Relaxed structures: Fm-3m K2Se(111) on Fm-3m BaS(100)

5 cells of K2Se(111) on 6 of BaS(100), with [1-21] along [011]; the film is strained by +0.4% and −3.4% in the plane and +1.4% along its normal. The learned potential PET-MAD placed the film on the substrate, for up to three pairs of terminations. DFT then relaxed up to 6 Å on each side of the interface, with the rest of the substrate held and the rest of the film rigid, and the same atoms of each slab alone.

The interface (36 Ba, 50 K, 36 S and 25 Se atoms), relaxed in r2SCAN+rVV10:
147
Lattice="-9.034 0 0 -4.517 -13.551 0 0 0 51.84" pbc="T T F"
S -13.549 -13.549 6.585
S -9.032 -13.549 6.585
Ba -11.289 -11.292 6.579
Ba -6.772 -11.292 6.579
S -9.032 -9.032 6.585
S -4.515 -9.032 6.585
Ba -11.289 -6.775 6.579
Ba -6.772 -6.775 6.579
S -9.032 -4.515 6.585
S -4.515 -4.515 6.585
Ba -6.772 -2.258 6.579
Ba -2.255 -2.258 6.579
Ba -13.547 -13.547 9.719
Ba -9.03 -13.547 9.719
S -11.291 -11.287 9.711
S -6.774 -11.287 9.711
Ba -9.03 -9.03 9.719
Ba -4.513 -9.03 9.719
S -6.774 -6.77 9.711
S -2.257 -6.77 9.711
Ba -9.03 -4.513 9.719
Ba -4.513 -4.513 9.719
S -6.774 -2.253 9.711
S -2.257 -2.253 9.711
Ba -11.293 -11.293 12.928
Ba -6.776 -11.293 12.928
S -9.034 -9.034 12.928
S -4.517 -9.034 12.928
Ba -6.775 -6.776 12.928
Ba -2.259 -6.776 12.928
S -9.034 -4.517 12.928
S -4.517 -4.517 12.928
Ba -6.776 -2.259 12.928
Ba -2.259 -2.259 12.928
S -4.517 0 12.928
S 0 0 12.928
S -11.293 -11.293 16.122
S -6.776 -11.293 16.122
Ba -9.034 -9.034 16.122
Ba -4.517 -9.034 16.122
S -6.775 -6.776 16.122
S -2.259 -6.776 16.122
Ba -9.034 -4.517 16.122
Ba -4.517 -4.517 16.122
S -6.776 -2.259 16.122
S -2.259 -2.259 16.122
Ba -4.517 0 16.122
Ba 0 0 16.122
S -4.514 -13.544 19.316
Ba -11.253 -11.295 19.278
Ba -6.813 -11.298 19.337
S -9.035 -9.024 19.339
S -4.514 -9.047 19.322
Ba -11.277 -6.771 19.32
Ba -6.79 -6.777 19.347
Ba -6.754 -2.279 19.315
Ba -2.275 -2.267 19.348
S -4.519 -0.012 19.338
S -9.034 -4.501 19.366
S -4.515 -4.536 19.365
Ba -13.508 -13.496 22.369
S -11.271 -11.292 22.381
Ba -4.481 -9.113 22.387
S -2.258 -6.771 22.444
S -6.769 -2.268 22.434
S -6.791 -11.303 22.492
S -6.778 -6.825 22.502
S -2.261 -2.204 22.506
Ba -9.047 -9.006 22.584
Ba -4.512 -4.625 22.561
Ba -9.028 -4.412 22.558
Ba -4.532 -0.029 22.58
K -6.351 -8.386 25.332
K -1.84 -0.542 25.306
K -10.89 -11.264 25.416
K -10.882 -5.992 25.415
K -6.359 -2.976 25.414
Se -4.815 -11.248 26.34
Se -9.332 -8.612 26.269
Se -4.819 -5.714 26.291
Se -9.34 -3.244 26.279
Se -4.817 -0.361 26.268
K -7.811 -11.262 27.375
K -3.365 -8.547 27.445
K -7.843 -5.856 27.424
K -3.315 -3.101 27.417
K -7.895 -0.423 27.441
K -4.772 -11.251 29.612
K -9.27 -8.564 29.603
K -4.754 -5.81 29.608
K -9.272 -3.145 29.599
K -4.756 -0.396 29.591
Se -7.798 -11.252 30.716
Se -3.281 -8.542 30.716
Se -7.798 -5.832 30.716
Se -3.281 -3.122 30.716
Se -7.798 -0.411 30.716
K -10.833 -11.255 31.856
K -6.316 -8.544 31.856
K -10.833 -5.834 31.856
K -6.316 -3.124 31.856
K -1.799 -0.414 31.856
K -7.772 -11.254 34.05
K -3.256 -8.544 34.05
K -7.772 -5.834 34.05
K -3.255 -3.124 34.05
K -7.772 -0.414 34.05
Se -10.809 -11.252 35.188
Se -6.292 -8.542 35.188
Se -10.809 -5.832 35.188
Se -6.292 -3.122 35.188
Se -1.775 -0.411 35.188
K -4.81 -11.255 36.328
K -9.327 -8.544 36.328
K -4.81 -5.834 36.328
K -9.327 -3.124 36.328
K -4.81 -0.414 36.328
K -10.784 -11.254 38.522
K -6.267 -8.544 38.522
K -10.784 -5.834 38.522
K -6.267 -3.124 38.522
K -1.75 -0.414 38.522
Se -4.786 -11.252 39.659
Se -9.303 -8.542 39.659
Se -4.786 -5.832 39.659
Se -9.303 -3.122 39.659
Se -4.786 -0.411 39.659
K -7.821 -11.255 40.8
K -3.304 -8.544 40.8
K -7.822 -5.834 40.8
K -3.305 -3.124 40.8
K -7.821 -0.414 40.8
K -4.745 -11.247 42.969
K -9.262 -8.537 42.969
K -4.745 -5.827 42.969
K -9.262 -3.116 42.969
K -4.745 -0.406 42.969
Se -7.783 -11.248 44.136
Se -3.266 -8.538 44.136
Se -7.783 -5.828 44.136
Se -3.266 -3.117 44.136
Se -7.783 -0.407 44.136
K -10.815 -11.25 45.261
K -6.298 -8.539 45.261
K -10.815 -5.829 45.261
K -6.298 -3.119 45.261
K -1.781 -0.409 45.261

The strained slab of Fm-3m K2Se(111) alone (50 K and 25 Se atoms), relaxed in r2SCAN+rVV10:
75
Lattice="-9.034 0 0 -4.517 -13.551 0 0 0 33.6" pbc="T T F"
K -10.827 -11.25 6.721
K -6.312 -8.543 6.727
K -10.825 -5.833 6.738
K -6.313 -3.117 6.726
K -1.796 -0.414 6.732
Se -4.818 -11.253 7.869
Se -9.333 -8.543 7.872
Se -4.816 -5.83 7.871
Se -9.334 -3.119 7.87
Se -4.819 -0.406 7.872
K -7.848 -11.255 9.035
K -3.338 -8.544 9.041
K -7.847 -5.829 9.035
K -3.328 -3.116 9.029
K -7.848 -0.409 9.037
K -4.757 -11.251 11.208
K -9.274 -8.543 11.207
K -4.756 -5.83 11.205
K -9.277 -3.12 11.211
K -4.76 -0.416 11.214
Se -7.798 -11.252 12.335
Se -3.281 -8.542 12.335
Se -7.798 -5.832 12.335
Se -3.281 -3.122 12.335
Se -7.798 -0.411 12.335
K -10.833 -11.255 13.475
K -6.316 -8.544 13.475
K -10.833 -5.834 13.475
K -6.316 -3.124 13.475
K -1.799 -0.414 13.475
K -7.772 -11.254 15.669
K -3.256 -8.544 15.669
K -7.772 -5.834 15.669
K -3.255 -3.124 15.669
K -7.772 -0.414 15.669
Se -10.809 -11.252 16.806
Se -6.292 -8.542 16.806
Se -10.809 -5.832 16.806
Se -6.292 -3.122 16.806
Se -1.775 -0.411 16.806
K -4.81 -11.255 17.947
K -9.327 -8.544 17.947
K -4.81 -5.834 17.947
K -9.327 -3.124 17.947
K -4.81 -0.414 17.947
K -10.784 -11.254 20.141
K -6.267 -8.544 20.141
K -10.784 -5.834 20.141
K -6.267 -3.124 20.141
K -1.75 -0.414 20.141
Se -4.786 -11.252 21.278
Se -9.303 -8.542 21.278
Se -4.786 -5.832 21.278
Se -9.303 -3.122 21.278
Se -4.786 -0.411 21.278
K -7.821 -11.255 22.418
K -3.304 -8.544 22.418
K -7.822 -5.834 22.418
K -3.305 -3.124 22.418
K -7.821 -0.414 22.418
K -4.745 -11.247 24.588
K -9.262 -8.537 24.588
K -4.745 -5.827 24.588
K -9.262 -3.116 24.588
K -4.745 -0.406 24.588
Se -7.783 -11.248 25.755
Se -3.266 -8.538 25.755
Se -7.783 -5.828 25.755
Se -3.266 -3.117 25.755
Se -7.783 -0.407 25.755
K -10.815 -11.25 26.879
K -6.298 -8.539 26.879
K -10.815 -5.829 26.879
K -6.298 -3.119 26.879
K -1.781 -0.409 26.879
